Computed properties of Na3La2AcTe6 (C2/m)

Na3La2AcTe6 was modelled from NaAcTe2 (R-3m; itself a constructed crystal) by replacing 66.7% of the Ac by La in an ordered pattern.

r2SCAN: meta-GGA DFT (our DFT code), gave the structure
HSE06: hybrid DFT (VASP), at the r2SCAN geometry
PBEsol: plane-wave DFT (our DFT code), relaxed for itself
PET-OMat-S: machine-learned potential, relaxed for itself

Computing times, on virtual CPUs of a shared AMD EPYC server
Method | k-points | One run
r2SCAN (our DFT code) | 3×4×4 | 63 s on 2 CPUs
PBEsol (our DFT code) | 3×4×4 | 82 s on 1 CPU
HSE06 (VASP) | 2×2×2 | not given
DD-r2SCANH (VASP) | 2×2×2 | not given
PET-OMat-S | n/a | under 1 s on 1 CPU
One run is the wall time to compute the 12-atom cell from scratch, at fixed geometry with those k-points, plus any analysis of its bands, orbitals and charges, which differs between methods. One run of DD-r2SCANH (VASP) leaves out the run for its permittivity.

Spin-orbit coupling is left out of the properties listed below, though the crystal holds Ac and Te.

Band gap (eV): r2SCAN gives 1.92, HSE06 gives 2.17, PBEsol gives 1.44
Formation energy (eV/atom): r2SCAN gives −1.669, PBEsol gives −1.360, PET-OMat-S gives −1.411
Volume per atom (Å³): r2SCAN gives 35.68, PBEsol gives 34.20, PET-OMat-S gives 35.93
Mean static permittivity: r2SCAN gives 14.2, PBEsol gives 15.3
Bulk modulus (GPa): PBEsol gives 28, PET-OMat-S gives 25
Harmonic-mean hole mass (m_e): r2SCAN gives 0.92, PBEsol gives 0.82

In r2SCAN the gap is indirect; the valence edge is mainly Te p; the conduction edge is mainly La d and Ac d.

At 0 K, r2SCAN finds no imaginary vibration at the zone centre.

{"space_group": "C2/m (No. 12)", "abc_angstrom": [8.121, 14.067, 7.97], "angles": [90, 109.87, 90], "sites": [["Na", "4g", 0, 0.3343, 0], ["Na", "2a", 0, 0, 0], ["Te", "8j", 0.2479, 0.1703, 0.255], ["Te", "4i", 0.2415, 0, 0.7459], ["La", "4h", 0, 0.1668, 0.5], ["Ac", "2d", 0, 0.5, 0.5]]}

Na has 6 Te at 3.26 to 3.34 Å; La has 6 Te at 3.25 Å; Ac has 6 Te at 3.32 Å.